Relaxed structures from a DFT study of these cases:
- C on O's site with added F near the interface of amorphous Al2O3 on amorphous InGaZnO4
- C on O's site near the interface of amorphous Al2O3 on amorphous InGaZnO4

They can include metastable forms and reference structures, such as a clean host or a free molecule. Learned potentials proposed many of the starting structures, and made any amorphous part.

A periodic cell (Al52CGa20In20O157Zn20, charge +4), relaxed in r2SCAN:
270
Lattice="11 0 0 0 11 0 0 0 25.6374" pbc="T T T"
O 7.539 9.479 0.24
O 0.241 9.909 0.239
Ga 8.296 3.739 0.3
In 2.573 3.957 0.48
Zn 3.533 0.54 0.65
Zn 6.926 0.258 0.661
O 5.656 7.206 0.672
Ga 5.691 5.312 1.035
In 9.378 9.077 1.031
O 8.938 5.317 1.108
In 10.906 6.128 1.113
In 3.534 7.483 1.11
O 5.845 3.244 1.152
O 1.357 7.713 1.178
O 3.838 5.36 1.381
O 3.115 2.195 1.649
O 9.12 2.643 1.588
Zn 0.021 2.907 1.622
O 0.44 0.97 1.737
O 3.285 9.908 1.706
Zn 1.421 9.651 1.815
O 0.919 4.519 2.171
O 5.818 0.294 2.391
Ga 5.75 2.134 2.531
O 9.628 7.551 2.543
O 8.765 10.604 2.452
O 6.37 5.585 2.833
Zn 8.427 5.82 2.949
Ga 10.329 0.342 3.024
O 4.226 7.736 3.117
Ga 2.859 2.056 3.428
Zn 8.851 2.923 3.455
O 0.357 9.755 3.502
In 4.25 9.914 3.539
O 7.128 2.183 3.775
Zn 4.917 4.73 3.846
O 4.596 2.73 3.888
O 1.027 6.718 3.88
Ga 10.739 8.004 3.935
Ga 1.319 4.864 3.962
In 7.356 10.955 4.071
In 5.989 7.336 4.216
O 1.582 2.994 4.279
O 9.373 4.562 4.263
Zn 2.865 7.128 4.356
O 2.988 0.508 4.45
O 10.065 1.459 4.466
O 6.004 9.416 4.514
O 3.177 5.176 4.588
O 7.872 6.847 4.921
Zn 1.541 10.283 4.962
O 2.864 8.898 5.148
Ga 5.859 2.537 5.41
O 6.162 4.37 5.484
O 8.646 10.046 5.52
Zn 0.172 2.87 5.612
O 10.565 8.103 5.799
O 6.825 1.078 5.938
O 0.858 4.797 5.943
In 8.245 4.934 5.94
O 4.949 6.898 6.064
In 9.723 0.567 6.418
In 2.838 4.079 6.409
Zn 3.029 0.98 6.542
In 8.482 8.156 6.452
O 4.321 2.467 6.588
Zn 0.151 6.352 6.675
O 0.692 10.659 6.671
In 3.869 8.409 6.899
O 9.771 2.672 7.012
O 1.638 2.425 7.114
O 4.374 10.518 7.084
Zn 5.641 5.461 7.246
O 9.311 6.297 7.347
Ga 0.404 8.97 7.313
O 1.589 7.567 7.544
In 6.588 10.805 7.492
O 6.947 8.742 7.699
O 7.381 4.417 7.813
O 8.541 0.417 8.149
O 4.032 4.55 8.116
In 8.126 2.558 8.526
Ga 4.513 2.719 8.533
In 0.234 3.095 8.645
O 6.137 1.867 8.688
O 10.146 9.022 8.672
Zn 8.528 5.495 9.014
O 3.588 8.733 8.978
Ga 4.184 10.459 8.956
O 3.445 1.13 9.092
O 5.783 6.322 9.084
Zn 2.133 7.355 9.4
O 0.013 1.137 9.463
O 9.485 3.832 9.639
O 5.915 10.375 9.61
In 6.432 8.197 9.652
Zn 1.76 1.04 9.892
O 1.651 3.828 10.014
Ga 4.64 5.257 10.037
In 9.49 10.891 9.974
Ga 9.981 7.86 10.142
O 8.297 7.045 10.229
O 4.536 3.408 10.383
O 0.461 6.838 10.379
Zn 6.237 1.199 10.546
O 8.177 1.461 10.561
O 3.241 6.39 10.621
O 2.388 9.831 11.118
Ga 2.91 3.122 11.262
O 9.824 9.328 11.307
In 0.999 5.227 11.627
O 5.568 8.554 11.573
O 2.288 1.439 11.717
In 9.2 2.776 11.775
O 5.511 5.791 11.906
Ga 4.344 7.228 11.89
C 3.171 10.234 11.853
Zn 7.549 6.265 12.034
O 5.408 1.085 12.244
O 0.02 3.473 12.333
O 8.23 4.539 12.423
Zn 5.374 10.197 12.533
O 2.781 4.37 12.572
O 10.165 0.886 12.766
Ga 0.956 1.252 13.011
O 8.255 7.823 13.146
Ga 9.777 9.002 13.119
O 3.367 7.663 13.336
Zn 4.439 4.765 13.381
O 0.284 5.591 13.616
O 0.424 8.188 13.561
Ga 6.031 1.978 13.697
O 7.876 2.138 13.712
Ga 2.085 8.948 13.683
O 1.654 10.725 13.905
O 5.951 3.789 14.004
Al 7.817 4.055 14.069
Al 0.063 3.921 14.152
O 6.365 10.094 14.206
O 0.985 2.408 14.382
Ga 7.156 8.456 14.434
O 9.434 9.861 14.692
In 9.361 1.021 14.822
Al 0.45 6.844 14.776
O 9.426 3.704 14.911
O 7.501 5.61 15.02
O 4.162 5.7 15.223
O 3.12 9.19 15.239
Al 3.728 7.501 15.341
O 5.704 7.575 15.328
O 5.363 1.435 15.374
O 2.006 6.753 15.55
Al 2.041 10.487 15.749
O 3.125 3.411 15.793
Al 5.852 5.66 15.802
Al 6.199 10.933 15.782
O 10.134 7.224 15.881
O 0.73 4.288 15.969
Al 2.49 5.049 16.022
Al 1.454 2.534 16.104
Al 8.54 6.454 16.249
O 8.009 8.297 16.213
O 7.859 0.28 16.275
O 2.355 1.052 16.328
Al 9.845 9.009 16.271
O 0.518 9.718 16.341
Al 4.614 2.743 16.416
O 10.555 1.841 16.516
Al 9.732 3.47 16.728
O 5.747 4.112 16.765
O 5.493 9.741 16.853
Al 6.38 8.166 17.047
O 8.897 5.04 17.241
O 8.028 2.748 17.296
O 3.991 7.635 17.333
O 6.759 6.366 17.36
Al 7.242 4.258 17.699
O 2.729 10.185 17.69
Al 7.893 1.101 17.841
O 2.518 5.233 17.796
O 4.335 1.956 17.949
Al 4.158 9.306 17.908
O 1.562 2.598 18.053
Al 1.006 9.604 18.061
Al 2.672 1.094 18.178
Al 2.735 6.861 18.375
O 10.107 9.093 18.362
O 10.326 3.482 18.505
O 1.361 7.955 18.51
Al 1.186 4.303 18.647
O 6.466 0.485 18.662
Al 10.893 1.769 18.661
O 0.868 0.197 18.826
O 9.329 0.793 18.789
O 0.13 5.726 18.84
O 6.741 8.455 18.761
Al 9.475 5.019 19.203
Al 7.214 6.745 19.219
O 8.96 6.827 19.244
Al 10.709 7.406 19.219
O 7.447 4.748 19.376
Al 5.129 1.503 19.501
Al 9.465 10.258 19.636
O 4.54 9.327 19.665
Al 6.367 9.942 19.839
O 3.353 0.887 19.892
O 3.432 6.736 19.98
O 1.882 4.243 20.343
O 0.458 1.901 20.443
O 5.924 6.378 20.379
O 5.993 2.793 20.465
O 7.995 10.133 20.517
Al 0.966 0.18 20.718
Al 6.127 4.609 20.83
Al 4.829 7.752 20.796
O 2.071 9.751 20.835
O 5.571 0.341 20.903
O 9.761 4.728 20.931
O 0.112 7.473 20.945
O 10.461 10.294 21.042
Al 3.753 10.472 20.972
Al 2.934 5.47 21.1
Al 1.286 2.998 21.477
O 6.191 8.774 21.484
O 4.364 4.563 21.658
Al 6.604 1.656 21.837
Al 0.039 5.794 21.812
Al 1.654 8.17 21.77
O 3.59 8.242 22.039
O 1.797 6.283 22.174
Al 7.584 9.613 22.162
O 8.265 2.346 22.255
O 7.182 4.856 22.312
Al 8.871 4.199 22.391
O 0.974 0.447 22.526
O 2.666 2.448 22.51
O 0.409 3.975 22.623
O 3.853 10.937 22.768
Al 4.123 3.35 22.926
Al 10.595 10.22 22.859
O 6.989 0.105 23.025
O 9.057 9.077 23.001
O 5.596 2.385 23.135
O 9.765 5.946 23.081
Al 2.442 0.841 23.305
O 0.753 8.839 23.273
O 5.01 6.452 23.623
Al 6.567 5.77 23.707
Al 4.121 7.918 23.669
Al 5.34 10.841 23.747
Al 9.258 7.459 23.767
Al 8.703 1.722 23.873
O 9.995 0.531 24.187
O 9.316 3.542 24.216
O 7.561 7.177 24.209
Al 0.103 3.927 24.321
O 5.334 9.139 24.264
O 4.052 3.481 24.691
O 2.812 8.061 24.818
O 2.127 0.503 24.964
Al 5.711 2.654 25.013
Al 1.024 8.392 25.014
O 6.689 4.619 25.089
O 5.195 0.816 25.248
O 7.499 1.961 25.186
O 0.996 5.153 25.198
O 10.253 7.653 25.233
Al 6.524 8.226 25.207
O 0.611 2.579 25.341
Al 0.426 0.744 25.485

A periodic cell (Al52CGa20In20O157Zn20, charge +4), relaxed in r2SCAN:
270
Lattice="11 0 0 0 11 0 0 0 25.6374" pbc="T T T"
Ga 8.3 3.718 0.282
O 7.542 9.462 0.265
O 0.244 9.914 0.255
In 2.561 3.897 0.526
Zn 6.926 0.243 0.676
Zn 3.518 0.54 0.654
O 5.71 7.193 0.773
Ga 5.67 5.248 1.022
In 9.393 9.056 1.039
O 9.004 5.265 1.116
In 10.959 6.118 1.12
In 3.516 7.442 1.1
O 5.803 3.16 1.171
O 1.364 7.714 1.169
O 3.831 5.331 1.365
O 9.101 2.588 1.537
O 3.124 2.158 1.738
Zn 10.991 2.885 1.665
O 3.279 9.916 1.685
O 0.428 0.955 1.771
Zn 1.429 9.639 1.826
O 0.933 4.463 2.227
O 5.809 0.219 2.418
O 9.753 7.512 2.516
O 8.78 10.545 2.477
Ga 5.64 2.064 2.565
O 6.402 5.419 2.775
Zn 8.543 5.763 2.926
Ga 10.353 0.263 3.066
O 4.207 7.725 3.059
Zn 8.727 2.81 3.363
Ga 2.81 2.003 3.517
O 0.438 9.725 3.548
In 4.253 9.878 3.499
O 7.052 2.096 3.8
In 6.126 7.302 3.789
Zn 4.913 4.664 3.868
O 1.192 6.71 3.892
Ga 10.86 7.941 3.93
O 4.561 2.636 3.99
Ga 1.396 4.846 3.998
In 7.367 10.925 4.12
O 9.412 4.348 4.287
O 9.982 1.414 4.444
O 3.012 0.446 4.518
O 1.572 2.924 4.451
O 6.01 9.327 4.543
O 3.187 5.062 4.633
Zn 3.055 7.042 4.553
O 7.986 6.796 4.654
Zn 1.661 10.094 5.043
O 3.098 8.856 5.224
Zn 10.763 3.09 5.356
O 6.157 4.287 5.405
O 8.744 10.019 5.442
Ga 5.886 2.454 5.489
O 5.154 6.775 5.606
In 8.167 4.925 5.832
O 10.592 8.043 5.771
O 0.767 4.73 5.939
O 6.842 0.985 6.012
In 8.502 8.116 6.271
In 9.868 0.457 6.412
Zn 3.075 0.896 6.549
In 2.707 3.928 6.458
In 4.775 8.557 6.508
Zn 0.032 6.257 6.721
O 0.789 10.547 6.714
O 4.432 2.485 6.772
Zn 5.502 5.398 6.942
O 10.014 2.465 7.08
O 9.125 6.26 7.238
O 4.462 10.569 7.188
O 6.886 8.679 7.449
Ga 0.439 8.866 7.367
O 1.999 2.266 7.547
O 7.501 4.049 7.58
O 1.425 7.367 7.556
In 6.673 10.795 7.681
O 3.689 5.193 7.762
O 8.665 0.327 8.175
In 8.172 2.389 8.523
Ga 4.492 2.144 8.624
O 4.405 8.162 8.569
O 10.12 8.971 8.638
In 0.307 2.865 8.731
O 6.219 1.594 8.878
Zn 8.284 5.364 8.899
O 6.122 5.833 8.859
Ga 4.237 9.98 8.983
Zn 2.214 6.873 9.146
Ga 4.497 5.191 9.429
O 3.647 0.697 9.468
In 6.42 7.871 9.454
O 9.407 3.734 9.644
O 2.393 9.369 9.683
O 6.007 10.037 9.742
O 0.138 1.057 9.77
O 4.332 3.411 9.991
O 1.486 3.985 10.016
In 9.542 10.823 10.036
Zn 1.86 0.475 10.071
O 8.383 6.97 10.108
Ga 10.047 7.806 10.108
O 0.521 6.784 10.392
O 3.381 6.179 10.494
O 8.165 1.321 10.703
Zn 6.267 0.731 10.761
C 2.786 9.039 10.87
Ga 2.829 3.245 11.073
O 9.882 9.252 11.285
O 5.886 7.385 11.453
In 8.938 3.01 11.643
Ga 4.08 7.503 11.615
O 2.228 1.606 11.743
In 0.835 5.189 11.664
O 2.305 9.8 11.764
Zn 7.697 6.641 12.038
O 5.185 1.221 12.312
O 10.814 3.346 12.42
O 8.115 4.779 12.426
O 2.714 4.357 12.511
Ga 0.771 1.45 12.933
O 10.239 0.445 12.953
Zn 3.537 0.667 12.962
Ga 9.905 9.411 13.149
O 8.385 8.053 13.232
O 3.436 7.666 13.314
O 7.911 2.247 13.634
O 0.191 5.646 13.61
O 0.5 8.438 13.609
Ga 2.219 9.11 13.559
Ga 6.085 1.969 13.713
Zn 4.026 4.4 13.842
O 2.009 0.041 13.93
O 5.871 3.82 13.89
Al 7.72 4.192 14.054
Al 10.94 3.994 14.236
O 6.427 10.309 14.248
O 0.848 2.458 14.425
Ga 7.188 8.699 14.422
Al 0.467 7.007 14.675
In 9.306 1.057 14.904
O 9.377 9.936 14.864
O 9.316 3.818 14.98
O 7.45 5.694 15.043
Al 3.745 7.572 15.236
O 3.156 9.264 15.202
O 4.146 5.78 15.289
O 5.3 1.524 15.383
O 5.719 7.686 15.35
O 1.993 6.816 15.487
O 3.127 3.52 15.674
Al 6.174 0.022 15.812
Al 5.827 5.815 15.848
Al 2.122 10.567 15.783
O 10.188 7.289 15.851
O 0.709 4.354 15.979
Al 1.352 2.592 16.135
Al 2.418 5.16 16.059
Al 8.597 6.534 16.161
O 7.795 0.481 16.337
O 8.036 8.308 16.289
Al 9.882 9.045 16.329
O 0.569 9.802 16.334
O 2.341 1.167 16.366
Al 4.593 2.834 16.435
O 10.499 1.946 16.573
O 5.729 4.191 16.726
Al 9.632 3.56 16.799
O 5.505 9.825 16.904
Al 6.396 8.237 17.058
O 8.869 5.181 17.271
O 3.956 7.71 17.347
O 7.978 2.895 17.405
O 6.651 6.412 17.442
Al 7.183 4.435 17.717
O 2.753 10.277 17.682
O 2.478 5.304 17.817
Al 7.85 1.238 17.915
Al 4.162 9.359 17.922
O 4.301 2.085 17.98
O 1.533 2.693 18.068
Al 1.026 9.682 18.055
Al 2.651 1.19 18.203
Al 2.727 6.938 18.389
O 10.11 9.169 18.354
O 10.298 3.575 18.542
O 1.356 8.039 18.544
O 6.431 0.58 18.71
Al 10.865 1.851 18.686
Al 1.143 4.386 18.682
O 0.87 0.272 18.83
O 9.306 0.875 18.823
O 6.719 8.532 18.792
O 0.102 5.814 18.866
Al 9.441 5.116 19.242
Al 7.194 6.834 19.261
O 8.943 6.925 19.338
Al 10.699 7.489 19.259
O 7.435 4.842 19.418
Al 5.104 1.595 19.527
Al 9.448 10.324 19.637
O 4.519 9.398 19.69
O 3.337 0.968 19.908
Al 6.347 10.019 19.858
O 3.422 6.784 19.993
O 1.867 4.301 20.366
O 5.916 6.449 20.441
O 0.447 1.953 20.459
O 5.979 2.866 20.495
O 7.982 10.199 20.53
Al 0.958 0.227 20.727
Al 4.811 7.821 20.799
O 5.544 0.413 20.933
Al 6.127 4.677 20.863
O 2.082 9.806 20.862
O 9.765 4.769 20.954
O 0.122 7.523 20.981
O 10.457 10.328 21.038
Al 3.75 10.555 20.981
Al 2.93 5.522 21.123
Al 1.286 3.04 21.494
O 6.166 8.849 21.508
O 4.356 4.62 21.704
Al 0.039 5.831 21.836
Al 1.664 8.21 21.794
Al 6.588 1.706 21.853
O 3.587 8.233 22.07
O 1.79 6.314 22.208
Al 7.586 9.649 22.168
O 8.26 2.366 22.258
O 7.187 4.88 22.346
Al 8.882 4.219 22.409
O 0.962 0.491 22.533
O 2.668 2.476 22.518
O 0.402 3.993 22.649
O 3.845 10.953 22.79
Al 10.595 10.244 22.862
O 6.992 0.132 23.047
Al 4.116 3.385 22.955
O 9.054 9.091 23
O 9.766 5.962 23.106
O 5.59 2.42 23.156
Al 2.433 0.868 23.317
O 0.763 8.883 23.287
Al 4.123 7.913 23.692
Al 6.577 5.767 23.751
O 5.016 6.447 23.752
Al 9.253 7.476 23.777
Al 5.338 10.823 23.755
Al 8.68 1.704 23.866
O 9.988 0.532 24.196
O 9.315 3.539 24.224
O 7.568 7.173 24.243
Al 0.103 3.922 24.347
O 5.338 9.127 24.291
O 4.033 3.451 24.725
O 2.809 8.068 24.824
O 2.114 0.53 24.974
Al 5.692 2.61 25.033
Al 1.024 8.409 25.02
O 6.694 4.596 25.125
O 7.484 1.945 25.18
O 1.02 5.13 25.225
O 10.265 7.656 25.23
Al 6.518 8.207 25.245
O 5.187 0.789 25.259
O 0.6 2.579 25.383
Al 0.412 0.742 25.511

A periodic cell (Al52CGa20In20O157Zn20, charge +4), relaxed in r2SCAN:
270
Lattice="11 0 0 0 11 0 0 0 25.6374" pbc="T T T"
Ga 8.294 3.725 0.275
O 7.532 9.464 0.259
O 0.235 9.912 0.252
In 2.559 3.903 0.52
Zn 6.906 0.243 0.672
Zn 3.508 0.542 0.655
O 5.682 7.199 0.746
Ga 5.667 5.264 1.018
In 9.38 9.057 1.037
O 8.985 5.273 1.122
In 10.943 6.118 1.119
In 3.508 7.448 1.109
O 5.796 3.177 1.165
O 1.355 7.713 1.172
O 3.825 5.331 1.379
O 9.1 2.598 1.531
O 3.114 2.163 1.744
Zn 10.993 2.893 1.657
O 3.263 9.928 1.704
O 0.418 0.959 1.763
Zn 1.414 9.637 1.829
O 0.924 4.476 2.234
O 5.793 0.238 2.409
O 9.737 7.518 2.525
O 8.765 10.544 2.484
Ga 5.625 2.079 2.556
O 6.385 5.464 2.779
Zn 8.506 5.79 2.929
Ga 10.336 0.276 3.054
O 4.189 7.733 3.076
Zn 8.712 2.834 3.35
Ga 2.801 2.022 3.528
In 4.239 9.89 3.518
O 0.418 9.738 3.552
O 7.04 2.117 3.792
Zn 4.892 4.687 3.846
O 1.172 6.723 3.921
In 6.091 7.326 3.865
Ga 10.837 7.955 3.942
O 4.551 2.666 3.984
Ga 1.394 4.864 4.004
In 7.347 10.942 4.119
O 9.396 4.366 4.291
O 9.965 1.427 4.435
O 3.015 0.477 4.546
O 1.56 2.948 4.458
O 5.994 9.361 4.545
O 3.181 5.083 4.646
Zn 3.036 7.067 4.57
O 7.959 6.804 4.684
Zn 1.633 10.152 5.042
O 3.054 8.889 5.238
Zn 10.75 3.122 5.335
O 6.148 4.325 5.396
Ga 5.874 2.489 5.476
O 8.686 10.037 5.492
O 5.101 6.839 5.677
O 10.556 8.064 5.781
In 8.167 4.928 5.853
O 6.822 1.023 6.011
O 0.765 4.749 5.98
In 8.456 8.125 6.298
In 9.827 0.506 6.408
In 2.707 3.954 6.482
Zn 3.108 0.897 6.594
In 4.62 8.569 6.637
O 0.749 10.601 6.707
O 4.427 2.513 6.779
Zn 0.054 6.296 6.758
Zn 5.518 5.421 6.96
O 9.96 2.537 7.052
O 9.128 6.272 7.245
Ga 0.393 8.917 7.344
O 4.463 10.579 7.303
O 6.802 8.649 7.48
O 1.988 2.286 7.579
O 7.43 4.105 7.617
O 1.399 7.447 7.613
In 6.649 10.794 7.656
O 3.699 5.236 7.765
O 8.639 0.359 8.163
In 8.153 2.42 8.521
Ga 4.524 2.193 8.632
O 10.098 9.021 8.644
In 0.269 3.007 8.685
O 4.087 8.261 8.672
O 6.223 1.6 8.895
Zn 8.298 5.396 8.905
O 6.084 5.95 8.888
Zn 2.329 7.171 9.215
Ga 4.267 10.016 9.233
Ga 4.46 5.266 9.442
O 3.65 0.755 9.483
In 6.529 7.911 9.52
O 9.397 3.79 9.62
O 0.064 1.199 9.718
O 6.114 10.037 9.734
Zn 1.821 0.708 9.866
O 4.336 3.474 9.982
O 1.507 4.043 10.005
In 9.568 10.852 10.012
O 8.466 6.973 10.111
Ga 10.112 7.858 10.119
O 0.605 6.877 10.42
O 1.741 9.742 10.447
O 3.467 6.328 10.573
O 8.197 1.361 10.683
Zn 6.334 0.747 10.77
Ga 2.83 3.255 11.058
O 3.795 9.307 11.118
O 9.778 9.278 11.287
C 2.506 9.387 11.371
O 6.103 7.39 11.536
In 9.005 3.011 11.628
O 2.24 1.601 11.686
In 0.902 5.257 11.665
Ga 4.351 7.375 11.82
Zn 7.88 6.614 12.067
O 5.218 1.241 12.279
O 10.871 3.37 12.391
O 8.17 4.753 12.429
O 2.75 4.371 12.492
O 10.24 0.46 12.924
Zn 3.576 0.646 12.889
Ga 0.795 1.432 12.895
Ga 9.909 9.418 13.147
O 3.442 7.49 13.341
O 8.458 8.016 13.287
Ga 2.213 9.028 13.338
O 7.92 2.247 13.624
O 0.217 5.647 13.611
O 0.483 8.423 13.602
Ga 6.095 1.988 13.691
O 2.013 0.004 13.769
O 5.884 3.835 13.876
Zn 4.026 4.392 13.858
Al 7.745 4.176 14.05
Al 10.966 3.984 14.21
O 6.434 10.271 14.213
O 0.853 2.432 14.396
Ga 7.194 8.664 14.405
Al 0.471 7.01 14.687
In 9.314 1.064 14.887
O 9.388 9.953 14.859
O 9.342 3.801 14.964
O 7.466 5.675 15.039
O 3.121 9.23 15.048
Al 3.716 7.55 15.242
O 5.305 1.508 15.342
O 4.142 5.754 15.324
O 5.723 7.659 15.328
O 1.984 6.793 15.515
O 3.135 3.49 15.655
Al 2.102 10.518 15.662
Al 6.178 0.001 15.769
Al 5.836 5.793 15.837
O 10.191 7.279 15.861
O 0.721 4.322 15.966
Al 1.361 2.556 16.106
Al 2.424 5.132 16.06
Al 8.6 6.525 16.162
O 7.787 0.478 16.308
O 2.327 1.109 16.292
O 8.038 8.302 16.272
Al 9.879 9.039 16.314
O 0.575 9.773 16.292
Al 4.608 2.811 16.41
O 10.51 1.926 16.559
O 5.748 4.162 16.714
Al 9.659 3.549 16.781
O 5.505 9.809 16.87
Al 6.4 8.224 17.035
O 8.883 5.163 17.262
O 3.945 7.707 17.314
O 8.003 2.877 17.393
O 6.663 6.398 17.424
O 2.764 10.248 17.634
Al 7.2 4.41 17.704
O 2.49 5.276 17.816
Al 7.855 1.217 17.892
O 4.307 2.038 17.937
Al 4.173 9.348 17.907
O 1.553 2.657 18.03
Al 1.042 9.666 18.008
Al 2.658 1.141 18.15
O 10.114 9.158 18.324
Al 2.725 6.922 18.367
O 10.324 3.558 18.526
O 1.358 8.027 18.522
O 6.44 0.562 18.697
Al 10.878 1.824 18.654
Al 1.152 4.355 18.668
O 0.883 0.246 18.8
O 9.314 0.854 18.798
O 6.717 8.519 18.77
O 0.116 5.796 18.859
Al 9.452 5.103 19.224
Al 7.199 6.82 19.242
Al 10.708 7.476 19.236
O 8.949 6.912 19.311
O 7.44 4.829 19.404
Al 5.103 1.575 19.502
Al 9.453 10.305 19.616
O 4.523 9.383 19.675
Al 6.352 10.004 19.844
O 3.342 0.942 19.871
O 3.422 6.773 19.974
O 0.457 1.934 20.43
O 1.871 4.277 20.353
O 5.918 6.439 20.422
O 5.972 2.854 20.475
O 7.988 10.182 20.514
Al 0.965 0.21 20.703
Al 6.126 4.666 20.847
Al 4.811 7.807 20.79
O 5.545 0.403 20.918
O 9.762 4.762 20.94
O 2.087 9.794 20.852
O 0.121 7.518 20.962
O 10.462 10.315 21.018
Al 3.753 10.545 20.964
Al 2.927 5.508 21.102
Al 1.28 3.022 21.48
O 6.168 8.838 21.494
O 4.355 4.612 21.689
Al 6.582 1.701 21.838
Al 0.034 5.828 21.817
Al 1.663 8.2 21.78
O 3.584 8.219 22.06
O 8.255 2.363 22.25
O 1.785 6.3 22.187
Al 7.584 9.645 22.156
O 7.185 4.874 22.333
Al 8.88 4.213 22.397
O 0.96 0.483 22.514
O 2.664 2.467 22.508
O 0.392 3.976 22.637
Al 10.595 10.239 22.844
O 3.843 10.948 22.775
Al 4.11 3.381 22.943
O 6.988 0.128 23.035
O 9.053 9.089 22.99
O 5.584 2.416 23.146
O 9.766 5.961 23.092
Al 2.429 0.859 23.305
O 0.76 8.875 23.279
Al 6.574 5.767 23.736
O 5.012 6.444 23.73
Al 4.116 7.908 23.686
Al 5.333 10.825 23.745
Al 9.252 7.475 23.768
Al 8.673 1.701 23.86
O 9.986 0.533 24.185
O 9.31 3.539 24.218
O 7.565 7.173 24.234
Al 0.1 3.918 24.336
O 5.331 9.129 24.278
O 4.028 3.456 24.715
O 2.804 8.064 24.825
O 2.109 0.524 24.965
Al 5.687 2.616 25.024
Al 1.018 8.407 25.015
O 6.69 4.603 25.117
O 7.476 1.946 25.175
O 1.009 5.128 25.224
O 10.257 7.655 25.228
Al 6.51 8.21 25.231
O 5.175 0.793 25.25
O 0.599 2.578 25.377
Al 0.406 0.741 25.501
